Monoclinic Bi4SSe5 from first principles

Bi4SSe5 was built from Bi4STe5 (Cm; itself a constructed crystal) by replacing Te by Se.

Method
VASP relaxed the cell in HSE06+D3, with PBE PAW potentials (S, Se, Bi_d), a 450 eV cutoff, Gaussian smearing of 0.02 eV, 25% exact exchange screened at 0.2 1/Å, and energies, forces and stresses corrected to twice the k-points along each axis by r2SCAN's change. A copy was also relaxed with r2SCAN+D3(BJ) (VASP).

Computing times, on virtual CPUs of a shared Intel Xeon server
Method | k-points | One run
HSE06+D3 (VASP) | 4×2×4 | not given
r2SCAN+D3(BJ) (VASP) | 5×3×5 | not given
GLLB-SC (GPAW) | 5×3×5 | 4.9 min on 2 CPUs
TASK (GPAW) | 5×3×5 | 10 min on 4 CPUs
r2SCANh (VASP) | 3×2×3 | not given
One run is the wall time to compute the 10-atom cell from scratch, at fixed geometry with those k-points, plus any analysis of its bands, orbitals and charges, which differs between methods. Semilocal runs correct the energies, forces and stresses of HSE06+D3 (VASP) for a coarse k-mesh, and a single run's time leaves them out.

Spin-orbit coupling is left out of the properties listed below, though the crystal holds Bi. The formation energy's elemental references include the S8 molecule. HSE06+D3 (VASP): In tests on layered crystals, this functional mostly had a layer's own lattice within 1%, but put the layers 2 to 3% too far apart. The HSE06+D3 k-mesh is coarse, which can put its gap about 0.05 eV off.

Structure
The crystal is monoclinic (Cm). Its primitive cell in POSCAR format:
Bi4SSe5
1.0
4.1133 0 0
0 7.1216 0.0037
-2.0567 -1.2045 9.8058
S Se Bi
1 5 4
Direct
0.429 0.8171 0.858
0.0974 0.7079 0.1949
0.2749 0.1005 0.5498
0.5965 0.2072 0.193
0.775 0.6012 0.5499
0.9196 0.3154 0.8392
0.9989 0.0052 0.9978
0.1964 0.4077 0.3929
0.498 0.5108 0.9959
0.6957 0.9079 0.3915

Properties
Property | HSE06+D3 | r2SCAN+D3(BJ)
Band gap (eV) | 1.04 | 0.72
Formation energy (eV/atom) | n/a | −0.438
Volume per atom (Å³) | 28.73 | 28.56

In HSE06+D3 the gap is direct; the valence edge is mainly Se p; the conduction edge is mainly Bi p and Se s. The tight-binding model GFN1-xTB disagrees on the volume per atom, giving 25.06 Å³. Rev-vdW-DF2 in the program VASP disagrees on the band gap, giving 0.28 eV.

Stability
At 0 K, the machine-learned potential PET-MAD-S 1.6+D3(BJ) finds no imaginary vibration in a supercell of 80 atoms.